Relaxed structures: Fm-3m Ag(111) on I41md NbAs(001)

5 cells of Ag(111) on 3 of NbAs(001), with [1-21] along [1-10]; the film is strained by +1.5% and −2.3% in the plane and +0.5% along its normal. The learned potential PET-MAD placed the film on the substrate, for up to three pairs of terminations. DFT then relaxed up to 6 Å on each side of the interface, with the rest of the substrate held and the rest of the film rigid, and the same atoms of each slab alone.

The interface (Ag25As12Nb12), relaxed in r2SCAN+rVV10:
49
Lattice="3.4535 3.4535 0 -6.9071 3.4535 0 0 0 34.56" pbc="T T F"
As -1.729 1.72 6.553
As -5.183 5.173 6.553
As -1.729 5.173 6.553
Nb -3.453 3.447 7.478
Nb 0 3.447 7.478
Nb -3.453 6.901 7.478
As 0.001 1.72 9.477
As -3.453 5.173 9.477
As 0.001 5.173 9.477
Nb -5.179 3.448 10.45
Nb -1.725 3.448 10.45
Nb 1.728 3.448 10.45
As -0.008 3.439 12.405
As -3.447 3.45 12.405
As -3.455 6.898 12.411
Nb -1.74 1.713 13.382
Nb -5.183 5.169 13.366
Nb -1.716 5.176 13.381
As -1.734 3.447 15.359
As 1.666 3.393 15.354
As -5.139 3.487 15.357
Nb -0.086 1.646 16.241
Nb -3.393 5.236 16.243
Nb -0.003 5.17 16.218
Ag -1.968 2.129 18.617
Ag 0.802 2.867 18.598
Ag -4.168 4.063 18.634
Ag -1.407 4.806 18.633
Ag -6.859 3.463 18.652
Ag -3.573 2.562 20.989
Ag -0.8 3.276 20.994
Ag 1.961 3.977 21.008
Ag -5.652 4.668 20.989
Ag -2.9 5.341 20.996
Ag -0.311 1.717 23.335
Ag -5.146 3.098 23.335
Ag -2.383 3.789 23.335
Ag 0.38 4.48 23.335
Ag -4.455 5.861 23.335
Ag -1.894 2.208 25.687
Ag 0.869 2.898 25.687
Ag -6.729 3.589 25.687
Ag -3.966 4.28 25.687
Ag -1.203 4.971 25.687
Ag -3.481 2.697 28.062
Ag -0.718 3.388 28.062
Ag 2.045 4.079 28.062
Ag -5.553 4.769 28.062
Ag -2.79 5.46 28.062

The strained slab of Fm-3m Ag(111) alone (Ag25), relaxed in r2SCAN+rVV10:
25
Lattice="3.4535 3.4535 0 -6.9071 3.4535 0 0 0 23.04" pbc="T T F"
Ag -2.045 2.067 6.793
Ag 0.716 2.754 6.794
Ag -6.881 3.445 6.793
Ag -4.119 4.136 6.796
Ag -1.355 4.826 6.795
Ag -3.626 2.557 9.167
Ag -0.861 3.246 9.167
Ag 1.899 3.936 9.164
Ag -5.698 4.63 9.168
Ag -2.933 5.319 9.164
Ag -0.363 1.679 11.52
Ag -5.198 3.06 11.52
Ag -2.435 3.751 11.52
Ag 0.328 4.442 11.52
Ag -4.507 5.823 11.52
Ag -1.945 2.17 13.872
Ag 0.818 2.861 13.872
Ag -6.78 3.551 13.872
Ag -4.017 4.242 13.872
Ag -1.254 4.933 13.872
Ag -3.532 2.659 16.247
Ag -0.769 3.35 16.247
Ag 1.993 4.041 16.247
Ag -5.604 4.731 16.247
Ag -2.842 5.422 16.247
